Relaxed structures from a DFT study of an O vacancy near the interface of amorphous HfO2 on amorphous In3GaZn2O8

They can include metastable forms and reference structures, such as a clean host or a free molecule. Learned potentials proposed many of the starting structures, and made any amorphous part.

A periodic cell (Ga10Hf40In30O159Zn20), relaxed in HSE06:
259
Lattice="11 0 0 0 11 0 0 0 26.6804" pbc="T T T"
O 4.355 5.795 0.313
In 1.729 9.258 0.271
O 5.056 0.042 0.541
O 3.492 8.299 0.713
Ga 0.826 4.089 0.76
O 10.517 5.412 0.915
In 9.634 1.835 0.951
Zn 5.078 1.898 1.127
O 0.422 7.792 1.115
O 7.042 5.322 1.419
Zn 6.913 7.414 1.419
O 7.436 9.687 1.465
O 8.867 7.372 1.554
In 9.624 9.408 1.793
O 0.614 2.602 1.918
O 0.713 10.213 1.911
In 1.902 0.948 1.964
O 1.953 5.077 1.963
In 4.855 9.531 1.967
In 3.675 6.537 2.098
Zn 7.229 0.409 2.337
In 8.91 5.286 2.343
Ga 0.747 6.472 2.403
O 9.253 0.418 2.476
O 3.572 2.152 2.454
O 6.469 2.292 2.507
Zn 5.968 4.141 2.45
O 9.19 3.223 2.752
O 5.389 7.637 2.753
O 3.12 10.412 2.94
Zn 3.038 3.832 3.263
O 2.135 7.368 3.261
O 4.621 5.047 3.43
O 5.771 10.707 3.562
O 10.502 5.988 3.651
In 1.542 9.252 3.715
Zn 4.213 0.846 3.872
O 10.262 9.1 3.887
Zn 7.801 2.452 3.958
In 0.021 3.344 3.996
O 7.904 5.627 4.227
O 0.684 1.269 4.304
In 9.954 0.119 4.524
In 5.765 6.58 4.661
In 9.233 7.391 4.671
O 1.863 3.985 4.751
O 8.018 0.68 4.911
O 7.275 8.094 4.858
In 6.629 9.931 5.327
O 3.486 1.281 5.544
O 9.806 3.659 5.622
O 7.076 3.091 5.66
O 3.831 6.883 5.684
Ga 8.1 4.65 5.837
O 1.855 9.253 5.765
In 2.604 5.237 6.227
In 1.541 1.099 6.264
O 6.327 5.495 6.333
O 4.749 9.674 6.349
O 10.665 0.002 6.526
O 9.909 7.893 6.549
Ga 3.36 8.434 6.548
In 7.639 1.424 6.921
Zn 5.515 3.571 6.856
Ga 4.277 0.368 6.962
Zn 0.313 9.141 6.975
O 7.488 10.357 7.172
O 5.59 1.558 7.387
O 8.825 5.291 7.437
O 3.841 4.225 7.485
O 1.011 5.476 7.472
In 10.568 3.93 7.661
O 2.734 0.243 7.925
O 0.86 2.228 7.908
Ga 9.176 7.015 7.946
O 9.092 2.28 8.047
Zn 6.429 5.997 8.157
O 2.85 8.049 8.293
In 10.281 0.529 8.566
O 7.563 7.52 8.728
O 6.358 4.027 8.791
O 0.479 9.706 8.867
Zn 1.439 6.681 8.972
In 7.079 9.627 9.056
O 10.434 6.993 9.303
Zn 5.489 1.342 9.418
Zn 2.114 1.924 9.371
In 4.33 4.408 9.527
In 2.569 9.779 9.52
O 5.139 10.415 9.501
O 9.052 10.012 9.709
O 7.348 1.248 9.765
In 8.038 3.31 9.768
O 10.019 4.212 9.785
O 5.303 6.353 9.777
O 3.997 2.41 9.884
O 2.66 5.606 10.22
Ga 10.517 8.752 10.297
O 10.434 1.187 10.496
O 2.297 0.434 10.75
Ga 9.775 5.863 10.782
O 1.361 8.011 10.812
In 3.753 7.221 10.872
In 6.985 7.017 11.001
O 1.64 2.954 11.144
O 7.97 5.218 11.174
O 6.691 9.037 11.15
In 8.57 0.524 11.286
O 9.134 7.592 11.324
O 3.673 9.146 11.309
Ga 5.224 10.125 11.477
In 10.62 2.996 11.601
Zn 0.73 0.317 11.831
O 8.542 2.669 11.795
In 3.543 1.875 11.923
O 10.675 9.678 12.014
O 4.021 4.024 12.095
In 2.025 4.762 12.077
O 10.869 5.21 12.149
O 5.429 0.868 12.214
O 5.237 6.716 12.499
Zn 8.062 4.167 12.919
In 1.423 8.541 12.917
O 10.773 1.421 13.141
In 9.099 8.728 13.088
O 8.056 10.674 13.077
Ga 5 5.031 13.224
O 2.265 6.453 13.427
O 2.612 1.025 13.582
O 5.123 9.804 13.592
O 6.4 4.061 13.815
O 1.169 3.823 13.878
O 10.722 7.549 13.903
Zn 5.766 8.015 13.94
O 7.641 7.678 14.046
Hf 6.27 0.34 14.199
Zn 3.092 10.165 14.18
Hf 0.044 5.605 14.309
O 9.25 4.597 14.383
Hf 1.121 1.967 14.644
Zn 9.677 0.647 14.664
O 4.299 5.165 14.977
O 5.181 1.881 15.125
Hf 3.069 6.73 15.28
O 7.967 0.407 15.443
O 0.365 10.827 15.362
Zn 8.249 6.713 15.548
O 4.747 7.884 15.636
O 10.362 2.357 15.657
Hf 5.8 3.827 15.791
O 1.514 5.582 15.89
O 5.68 10.657 16.112
O 2.382 2.26 16.227
O 10.022 5.988 16.185
O 2.971 10.577 16.195
O 7.492 2.819 16.399
Hf 9.274 3.867 16.375
O 6.904 5.442 16.358
Hf 4.206 1.104 16.787
O 2.107 7.841 16.821
Hf 1.182 9.756 16.792
O 7.571 7.93 17.062
Hf 5.715 8.883 17.14
Hf 7.771 0.95 17.341
O 4.545 3.391 17.315
O 10.653 8.285 17.466
O 0.089 4.089 17.579
Hf 0.568 6.408 17.56
O 9.455 10.709 17.722
Hf 1.997 3.329 17.855
O 8.651 4.7 18.161
O 5.877 1.267 18.26
O 9.202 2.095 18.299
Hf 7.079 5.998 18.317
O 5.237 7.389 18.437
Hf 8.942 8.833 18.401
O 4.453 9.904 18.52
O 7.154 10.049 18.483
O 1.228 10.702 18.553
O 3.306 1.865 18.654
O 2.153 5.19 18.688
O 0.861 2.184 19.14
Hf 10.43 0.611 19.29
O 5.973 4.757 19.256
Hf 5.177 2.977 19.404
Hf 10.047 3.715 19.417
O 10.701 5.936 19.477
O 8.299 7.188 19.505
Hf 3.747 8.213 19.592
O 1.63 7.802 19.752
Hf 5.888 10.774 20.001
Hf 2.452 0.737 20.127
O 9.978 9.502 20.051
O 6.786 2.371 20.455
Hf 1.551 5.825 20.596
O 4.476 1.067 20.719
O 9.788 2.01 20.739
O 8.672 4.542 20.688
O 3.68 6.524 20.677
O 2.721 9.808 20.834
O 0.594 0.241 21.045
O 0.448 4.061 21.04
O 5.073 9.071 20.952
Hf 9.317 6.364 21.126
O 4.335 3.703 21.161
Hf 0.712 9.114 21.2
O 7.317 10.635 21.343
O 2.279 1.993 21.739
O 0.136 7.035 21.838
Hf 7.474 3.453 21.921
Hf 0.289 2.216 22.1
O 8.057 7.631 22.083
Hf 4.416 5.5 22.268
O 6.441 5.203 22.383
O 2.259 5.651 22.516
Hf 8.232 9.543 22.641
Hf 4.145 2.179 22.664
Hf 3.889 9.2 22.676
O 1.968 8.589 22.849
O 10.244 9.414 22.812
O 4.208 0.094 23.15
O 8.917 5.417 23.054
O 6.197 2.365 23.229
O 8.887 2.661 23.254
O 4.795 7.41 23.28
O 0.591 0.719 23.733
O 4.038 4.059 23.652
O 0.417 3.292 23.837
Hf 7.305 6.598 23.787
Hf 1.362 6.871 23.808
O 7.319 8.662 24.25
O 8.629 10.941 24.223
O 3.208 1.865 24.589
Hf 9.704 4.26 24.555
Hf 7.545 1.722 24.655
Hf 10.521 10.272 24.694
O 6.146 0.218 24.943
O 10.959 5.934 24.916
O 3.768 9.247 24.865
O 5.782 5.831 24.982
O 2.83 6.327 25.029
O 0.601 8.531 25.249
Hf 4.139 0.17 25.298
Hf 1.163 1.928 25.273
O 8.027 3.526 25.47
O 8.453 6.235 25.465
Hf 3.842 4.35 25.617
Hf 4.513 7.412 25.583
Hf 7.313 9.919 26.071
O 10.858 0.588 26.205
O 10.584 3.144 26.215
O 9.31 9.173 26.211
O 2.154 3.541 26.285
Zn 6.753 4.702 26.301
O 5.26 3.203 26.414
Hf 10.051 7.137 26.359
O 2.387 0.317 26.527
O 6.068 8.32 26.541
O 7.971 0.979 26.603

A periodic cell (Ga10Hf40In30O159Zn20), relaxed in HSE06:
259
Lattice="11 0 0 0 11 0 0 0 26.6804" pbc="T T T"
O 4.345 5.804 0.313
In 1.719 9.266 0.272
O 5.079 0.023 0.498
O 3.483 8.309 0.692
Ga 0.823 4.101 0.756
O 10.492 5.41 0.891
In 9.621 1.846 0.962
Zn 5.098 1.881 1.118
O 0.409 7.793 1.101
O 7.037 5.316 1.417
Zn 6.891 7.395 1.429
O 8.845 7.374 1.529
O 7.415 9.713 1.485
In 9.598 9.411 1.794
O 0.617 2.607 1.907
O 1.94 5.096 1.946
O 0.691 10.225 1.882
In 1.896 0.956 1.96
In 4.854 9.536 1.957
In 3.661 6.541 2.099
In 8.905 5.285 2.345
Zn 7.231 0.403 2.434
O 3.581 2.144 2.444
Ga 0.735 6.483 2.402
O 9.252 0.422 2.473
O 6.48 2.29 2.499
Zn 5.967 4.133 2.46
O 9.193 3.22 2.731
O 5.371 7.639 2.746
O 3.106 10.413 2.899
Zn 3.037 3.828 3.245
O 2.12 7.394 3.24
O 4.612 5.045 3.414
O 10.482 6.008 3.638
O 5.731 10.697 3.573
In 1.506 9.276 3.682
Zn 4.172 0.834 3.892
O 10.231 9.091 3.868
Zn 7.815 2.481 3.966
In 0.023 3.301 4.004
O 7.888 5.606 4.225
O 0.687 1.226 4.289
In 9.929 0.108 4.526
O 1.849 4 4.708
In 5.739 6.571 4.667
In 9.211 7.383 4.68
O 7.253 8.087 4.825
O 7.983 0.673 4.876
In 6.594 9.91 5.331
O 3.458 1.232 5.574
O 9.763 3.59 5.594
O 3.787 6.877 5.63
O 7.041 3.085 5.654
O 1.816 9.333 5.718
Ga 8.07 4.638 5.846
In 2.57 5.227 6.22
In 1.519 0.975 6.279
O 6.315 5.506 6.342
O 4.723 9.641 6.348
Ga 3.3 8.434 6.482
O 10.609 10.965 6.51
O 9.886 7.849 6.56
In 7.618 1.408 6.902
Zn 5.496 3.546 6.859
Ga 4.261 0.327 7.002
Zn 0.295 9.099 6.979
O 7.471 10.34 7.154
O 5.575 1.532 7.383
O 3.828 4.217 7.45
O 8.825 5.23 7.434
O 0.949 5.418 7.431
In 10.544 3.861 7.661
O 0.832 2.147 7.912
O 2.72 0.171 7.96
O 9.059 2.25 8.049
Ga 9.154 6.951 7.954
Zn 6.326 5.984 8.182
O 2.67 8.028 8.152
In 10.235 0.504 8.566
O 7.527 7.467 8.711
O 6.322 4.007 8.788
O 0.407 9.71 8.839
Zn 1.406 6.632 8.941
In 7.053 9.563 9.03
O 10.39 6.936 9.322
Zn 5.487 1.331 9.417
Zn 2.105 1.797 9.361
In 4.278 4.385 9.509
In 2.495 9.643 9.544
O 5.173 10.407 9.486
O 8.999 9.98 9.687
O 7.331 1.274 9.811
In 7.997 3.301 9.811
O 10 4.156 9.807
O 5.228 6.33 9.83
O 3.962 2.37 9.861
O 2.595 5.538 10.12
Ga 10.462 8.729 10.286
O 10.398 1.129 10.517
O 1.277 8.087 10.738
O 2.29 0.344 10.777
Ga 9.753 5.802 10.823
In 6.944 6.966 10.985
O 1.613 2.852 11.191
O 7.941 5.147 11.194
In 3.669 7.031 11.164
O 3.718 9.025 11.206
O 6.728 9.014 11.153
In 8.533 0.453 11.293
O 9.086 7.514 11.353
Ga 5.218 10.046 11.44
In 10.579 2.928 11.601
Zn 0.704 0.231 11.833
In 3.537 1.833 11.899
O 8.522 2.611 11.874
In 1.989 4.686 12.011
O 10.536 9.676 12.001
O 4.038 3.981 12.076
O 5.406 0.8 12.241
O 10.827 5.113 12.21
O 5.396 6.645 12.545
O 2.456 6.481 12.899
In 1.462 8.453 12.884
Zn 8.038 4.127 12.968
In 9.065 8.676 13.094
O 8.002 10.66 13.116
O 10.842 1.392 13.18
Ga 4.926 5.016 13.263
O 2.696 1.047 13.634
O 5.103 9.722 13.582
O 6.354 3.998 13.883
O 10.765 7.508 13.872
O 1.266 3.864 14.021
Zn 5.694 7.923 14.009
Zn 3.057 10.107 14.047
Hf 6.252 0.269 14.166
O 7.635 7.787 14.22
Hf 0.154 5.629 14.35
O 9.247 4.666 14.418
Hf 1.189 1.96 14.648
Zn 9.693 0.631 14.668
O 4.351 5.173 15
O 5.172 1.819 15.348
O 0.367 10.819 15.43
O 7.951 0.473 15.454
Zn 8.273 6.595 15.509
O 10.405 2.34 15.651
O 4.787 7.737 15.736
Hf 5.761 3.795 15.797
O 1.723 5.891 15.956
O 2.984 10.381 16.106
O 5.683 10.499 16.062
O 10.117 5.973 16.186
O 2.439 2.12 16.296
Hf 9.364 3.845 16.346
O 7.535 2.889 16.431
O 6.861 5.443 16.396
Hf 3.671 6.253 16.6
Hf 4.171 0.807 16.834
Hf 1.197 9.726 16.807
O 7.566 7.849 17.177
Hf 5.74 8.822 17.154
Hf 7.802 1.022 17.333
O 4.183 4.165 17.281
O 10.689 8.297 17.443
O 2.363 7.876 17.477
O 0.213 4.122 17.561
Hf 0.588 6.418 17.622
O 9.449 10.734 17.732
Hf 2.152 3.385 17.805
O 8.767 4.717 18.13
O 5.909 1.36 18.196
O 4.883 7.252 18.227
O 9.295 2.14 18.266
Hf 7.243 5.932 18.326
Hf 8.957 8.867 18.414
O 4.434 9.986 18.429
O 7.147 10.04 18.498
O 1.289 10.756 18.496
O 3.465 1.959 18.611
O 2.189 5.343 18.674
O 0.99 2.218 19.146
O 6.036 4.765 19.237
Hf 10.485 0.646 19.256
Hf 10.145 3.733 19.421
Hf 3.451 8.26 19.412
Hf 5.248 3.001 19.49
O 10.706 5.913 19.517
O 8.353 7.213 19.549
O 1.446 7.842 19.898
O 9.987 9.581 20.039
Hf 5.876 10.728 20.009
Hf 2.49 0.826 20.102
O 6.823 2.441 20.518
O 8.693 4.539 20.64
O 4.514 1.106 20.704
O 9.847 2.033 20.709
Hf 1.529 5.866 20.655
O 3.598 6.657 20.665
O 5.03 9.081 20.827
O 2.694 9.855 20.766
O 0.63 0.289 21.022
O 4.31 3.749 21.138
O 0.488 4.069 21.063
Hf 9.318 6.353 21.171
Hf 0.677 9.194 21.266
O 7.279 10.633 21.373
O 2.308 2.014 21.747
O 0.099 7.004 21.936
Hf 7.53 3.537 21.988
Hf 0.312 2.22 22.115
O 8.078 7.637 22.123
Hf 4.39 5.562 22.231
O 6.413 5.246 22.358
O 2.269 5.685 22.541
Hf 3.907 9.196 22.59
Hf 4.172 2.209 22.675
Hf 8.202 9.558 22.678
O 1.978 8.622 22.835
O 10.223 9.441 22.825
O 8.84 5.335 23.037
O 4.212 0.092 23.105
O 6.214 2.415 23.234
O 4.824 7.423 23.235
O 8.924 2.65 23.269
O 4.053 4.103 23.63
O 0.592 0.727 23.733
O 0.438 3.306 23.842
Hf 7.263 6.615 23.795
Hf 1.349 6.916 23.83
O 8.623 10.956 24.226
O 7.271 8.682 24.263
O 3.225 1.879 24.564
Hf 9.718 4.262 24.576
Hf 7.549 1.734 24.66
Hf 10.503 10.294 24.719
O 3.783 9.244 24.82
O 6.141 0.241 24.916
O 10.943 5.95 24.905
O 5.762 5.841 24.99
O 2.826 6.353 25.03
O 0.589 8.551 25.241
Hf 4.136 0.159 25.262
Hf 1.175 1.935 25.278
O 8.442 6.253 25.433
O 8.024 3.544 25.465
Hf 3.846 4.37 25.605
Hf 4.503 7.434 25.592
Hf 7.276 9.95 26.101
O 10.86 0.603 26.21
O 10.583 3.14 26.209
O 9.284 9.191 26.211
O 2.153 3.556 26.273
Zn 6.735 4.697 26.306
O 5.25 3.208 26.408
Hf 10.024 7.147 26.363
O 2.391 0.326 26.498
O 7.969 0.995 26.591
O 6.06 8.324 26.561
